Relaxed structures from a DFT study of these cases:
- interstitial C in Mo (Im-3m)
- a neutral Mo vacancy in Mo (Im-3m)
- C trapped at a vacancy in Mo (Im-3m)
- C migration by the interstitial mechanism in Mo (Im-3m)

They can include metastable forms, forms that only their symmetry keeps from distorting, and reference structures, such as a clean host or a free molecule. Many lattices were held, and may come from another functional. Learned potentials proposed many of the starting structures, and made any amorphous part.

A supercell (1 C and 108 Mo atoms), relaxed in r2SCAN:
109
Lattice="0 -9.4642 -9.4642 9.4642 -9.4642 0 -9.4642 -9.4642 0" pbc="T T T"
Mo -3.161 -22.088 -9.458
Mo 0 -22.093 -9.452
Mo 3.16 -22.088 -9.458
Mo -3.165 -18.929 -9.453
Mo 3.165 -18.929 -9.453
Mo -6.311 -15.775 -9.463
Mo -3.16 -15.769 -9.458
Mo 0 -15.764 -9.452
Mo 3.16 -15.769 -9.458
Mo 6.311 -15.775 -9.463
Mo -3.154 -12.619 -9.463
Mo 3.153 -12.619 -9.463
Mo 0 -18.929 -9.435
Mo -1.575 -23.683 -7.886
Mo 1.575 -23.683 -7.886
Mo -4.755 -20.504 -7.886
Mo -1.587 -20.515 -7.886
Mo 1.587 -20.515 -7.886
Mo 4.755 -20.504 -7.886
Mo -7.928 -17.391 -7.886
Mo -4.755 -17.354 -7.886
Mo 4.755 -17.354 -7.886
Mo 7.928 -17.391 -7.886
Mo -1.587 -17.343 -7.886
Mo 1.587 -17.343 -7.886
Mo -4.732 -14.197 -7.886
Mo -1.575 -14.175 -7.886
Mo 1.575 -14.175 -7.886
Mo 4.732 -14.196 -7.886
Mo -1.537 -11.002 -7.886
Mo 1.536 -11.002 -7.886
C 0 -9.465 -7.886
Mo 0 -22.093 -6.32
Mo -3.165 -18.929 -6.319
Mo 0 -18.929 -6.337
Mo 3.165 -18.929 -6.319
Mo -6.311 -15.775 -6.309
Mo -3.16 -15.769 -6.314
Mo 0 -15.764 -6.32
Mo 3.16 -15.769 -6.314
Mo 6.311 -15.774 -6.309
Mo -6.304 -12.624 -6.314
Mo -3.154 -12.619 -6.309
Mo 0 -12.62 -6.281
Mo 3.153 -12.619 -6.309
Mo 6.304 -12.624 -6.314
Mo -3.158 -9.464 -6.282
Mo 3.158 -9.465 -6.282
Mo 0 -6.309 -6.281
Mo 0 -9.464 -5.931
Mo -1.583 -20.511 -4.755
Mo 1.582 -20.51 -4.755
Mo -1.583 -17.347 -4.755
Mo 1.582 -17.347 -4.755
Mo -4.731 -17.349 -4.734
Mo 4.731 -17.349 -4.734
Mo -7.885 -14.194 -4.733
Mo -4.732 -14.197 -4.733
Mo -1.58 -14.199 -4.733
Mo 1.579 -14.199 -4.733
Mo 4.732 -14.197 -4.733
Mo 7.884 -14.194 -4.733
Mo -1.606 -11.071 -4.677
Mo 1.605 -11.071 -4.677
Mo -4.734 -11.045 -4.734
Mo 4.733 -11.045 -4.734
Mo -1.606 -7.858 -4.677
Mo 1.605 -7.858 -4.677
Mo 0 -18.929 -3.267
Mo 0 -22.089 -3.18
Mo -3.164 -18.929 -3.179
Mo 3.164 -18.929 -3.179
Mo -3.164 -15.766 -3.164
Mo 0 -15.768 -3.18
Mo 3.163 -15.766 -3.164
Mo -6.301 -12.627 -3.164
Mo 6.301 -12.627 -3.164
Mo -6.301 -15.766 -3.144
Mo 6.301 -15.766 -3.144
Mo -3.164 -12.627 -3.144
Mo 0 -12.625 -3.127
Mo 3.163 -12.627 -3.144
Mo -3.164 -9.464 -3.128
Mo 3.164 -9.464 -3.128
Mo 0 -6.304 -3.127
Mo 0 -9.464 -3.041
Mo -1.606 -17.322 -1.631
Mo 1.605 -17.322 -1.631
Mo -4.732 -14.197 -1.574
Mo -1.58 -14.194 -1.574
Mo 1.58 -14.194 -1.574
Mo 4.732 -14.197 -1.574
Mo -7.859 -11.071 -1.631
Mo 7.859 -11.071 -1.63
Mo -4.731 -11.045 -1.573
Mo -1.582 -11.046 -1.552
Mo 1.582 -11.046 -1.552
Mo 4.731 -11.045 -1.573
Mo -4.731 -7.884 -1.573
Mo -1.583 -7.883 -1.552
Mo 1.582 -7.882 -1.552
Mo 4.731 -7.884 -1.573
Mo -1.58 -4.735 -1.574
Mo 1.58 -4.735 -1.574
Mo 0 -18.929 -0.376
Mo 0 -15.773 -0.026
Mo -6.306 -9.464 -0.025
Mo 6.306 -9.464 -0.025
Mo 0 -3.156 -0.026

A supercell (1 C and 107 Mo atoms), relaxed in r2SCAN:
108
Lattice="0 -9.4642 -9.4642 9.4642 -9.4642 0 -9.4642 -9.4642 0" pbc="T T T"
Mo -1.492 -10.982 -7.973
Mo 1.491 -10.982 -7.972
Mo -1.576 -23.65 -7.889
Mo 1.575 -23.65 -7.889
Mo -4.759 -20.506 -7.886
Mo -1.586 -20.508 -7.879
Mo 1.585 -20.508 -7.879
Mo 4.757 -20.506 -7.886
Mo -4.729 -17.351 -7.885
Mo -1.58 -17.362 -7.884
Mo 1.579 -17.362 -7.884
Mo 4.728 -17.351 -7.885
Mo -7.886 -17.337 -7.885
Mo 7.885 -17.337 -7.885
Mo -4.738 -14.196 -7.889
Mo -1.6 -14.215 -7.864
Mo 1.599 -14.215 -7.864
Mo 4.737 -14.196 -7.889
Mo -0.001 -25.231 -6.313
Mo -0.001 -22.08 -6.302
Mo -6.315 -18.922 -6.314
Mo -3.158 -18.937 -6.306
Mo 0 -18.934 -6.301
Mo 3.157 -18.937 -6.306
Mo 6.314 -18.922 -6.314
Mo -6.321 -15.779 -6.32
Mo -3.167 -15.776 -6.298
Mo -0.001 -15.782 -6.308
Mo 3.166 -15.776 -6.298
Mo 6.32 -15.779 -6.32
Mo -6.306 -12.624 -6.305
Mo -3.149 -12.614 -6.315
Mo -0.001 -12.62 -6.322
Mo 3.148 -12.614 -6.315
Mo 6.305 -12.624 -6.305
Mo 0 -9.429 -6.312
Mo -1.579 -11.042 -4.758
Mo 1.578 -11.042 -4.758
Mo -1.579 -20.506 -4.706
Mo 1.578 -20.506 -4.706
Mo -1.579 -17.351 -4.735
Mo 1.578 -17.351 -4.735
Mo -4.733 -17.346 -4.732
Mo 4.732 -17.346 -4.732
Mo -7.89 -14.196 -4.737
Mo -4.733 -14.187 -4.732
Mo -1.575 -14.196 -4.726
Mo 1.574 -14.196 -4.726
Mo 4.732 -14.187 -4.732
Mo 7.889 -14.196 -4.737
Mo -4.733 -11.029 -4.732
Mo 4.731 -11.029 -4.732
Mo -1.579 -7.886 -4.729
Mo 1.578 -7.887 -4.728
Mo 0 -18.893 -3.152
Mo -6.298 -15.776 -3.166
Mo -0.001 -15.767 -3.151
Mo 6.297 -15.776 -3.166
Mo -3.16 -12.624 -3.159
Mo -0.001 -12.616 -3.161
Mo 3.158 -12.624 -3.159
Mo -3.158 -9.473 -3.158
Mo 0 -9.47 -3.163
Mo 3.157 -9.473 -3.157
Mo -0.001 -6.318 -3.156
Mo -3.15 -18.922 -3.15
Mo 3.149 -18.922 -3.15
Mo -3.145 -15.779 -3.144
Mo 3.143 -15.779 -3.144
Mo -6.316 -12.614 -3.148
Mo 6.315 -12.614 -3.148
Mo 0 -3.155 -3.142
Mo -1.579 -17.337 -1.579
Mo 1.579 -17.337 -1.579
Mo -4.727 -14.196 -1.575
Mo -1.576 -14.186 -1.575
Mo 1.575 -14.186 -1.575
Mo 4.726 -14.196 -1.575
Mo -4.759 -11.042 -1.578
Mo -1.586 -11.043 -1.585
Mo 1.585 -11.043 -1.585
Mo 4.757 -11.042 -1.578
Mo -4.729 -7.886 -1.579
Mo -1.58 -7.898 -1.58
Mo 1.579 -7.898 -1.58
Mo 4.728 -7.886 -1.579
Mo -1.6 -4.751 -1.6
Mo 1.599 -4.751 -1.599
Mo -7.973 -10.982 -1.491
Mo 7.972 -10.982 -1.491
Mo -3.152 -15.767 0
Mo -0.001 -15.802 0
Mo 3.151 -15.767 0
Mo -3.162 -12.616 0
Mo -0.001 -12.626 0
Mo 3.161 -12.616 0
Mo -3.163 -9.47 0
Mo 0 -9.487 0
Mo 3.162 -9.47 0
Mo -6.313 -9.429 0
Mo 6.312 -9.429 0
Mo -0.001 -6.371 0
Mo -3.157 -6.318 0
Mo 3.156 -6.318 0
Mo -0.001 -3.425 0
Mo -3.143 -3.155 0
Mo 3.141 -3.155 0
C 0 -1.304 0
